BaRa3Pd2O6 (C2)

BaRa3Pd2O6 was derived from Ra2PdO3 (Immm; itself a constructed crystal) by replacing 25% of the Ra by Ba in an ordered pattern.

Method
We optimised the atoms and lattice with plane-wave r2SCAN, keeping the symmetry. For comparison we relaxed it with the hybrid HSE06 and PBEsol.

Computing times, on virtual CPUs of a shared AMD EPYC server
Method | k-points | One run
r2SCAN | 6×6×6 | 3.8 min on 1 CPU
PBEsol | 6×6×6 | 2.7 min on 1 CPU
r2SCAN+rVV10 | 6×6×6 | 79 s on 2 CPUs
HSE06 | 3×3×3 | 1.8 min on 2 CPUs
One run is the wall time to compute the 12-atom cell from scratch, at fixed geometry with those k-points, plus any analysis of its bands, orbitals and charges, which differs between methods. Semilocal runs correct the energies, forces and stresses of HSE06 for a coarse k-mesh, and a single run's time leaves them out.

Spin-orbit coupling is left out of the properties listed below, though the crystal holds Ra. The HSE06 k-mesh is coarse, which can put its gap about 0.05 eV off. The density of states is a broadened average over interpolated bands, and can be 20% or more from the value at the Fermi level itself.

Structure
data_BaRa3Pd2O6
_symmetry_space_group_name_H-M 'C2'
_symmetry_Int_Tables_number 5
_cell_length_a 5.734
_cell_length_b 13.545
_cell_length_c 5.734
_cell_angle_alpha 90
_cell_angle_beta 92.32
_cell_angle_gamma 90
loop_
_atom_site_label
_atom_site_fract_x
_atom_site_fract_y
_atom_site_fract_z
O1 0.2622 0.4964 0.2622
O2 0 0.6548 0.5
O3 0 0.1517 0
O4 0 0.847 0
O5 0 0.3499 0.5
Pd1 0 0.9995 0
Pd2 0 0.5013 0.5
Ba1 0 0.8563 0.5
Ra1 0 0.3554 0
Ra2 0 0.6447 0
Ra3 0 0.1465 0.5

Stability
At 0 K, r2SCAN finds no imaginary vibration at the zone centre, though PBEsol finds a vibration that is very soft or unstable.

Properties
Property | r2SCAN | HSE06 | PBEsol
Band gap (eV) | 0.21 | 1.54 | 0.00
Formation energy (eV/atom) | −2.078 | −1.925 | −1.933
Volume per atom (Å³) | 18.54 | 18.36 | 17.97
Density of states within 0.4 eV of E_F (states/eV per atom) | n/a | n/a | 0.19

The r2SCAN gap is so narrow that the bands may be crossed or inverted.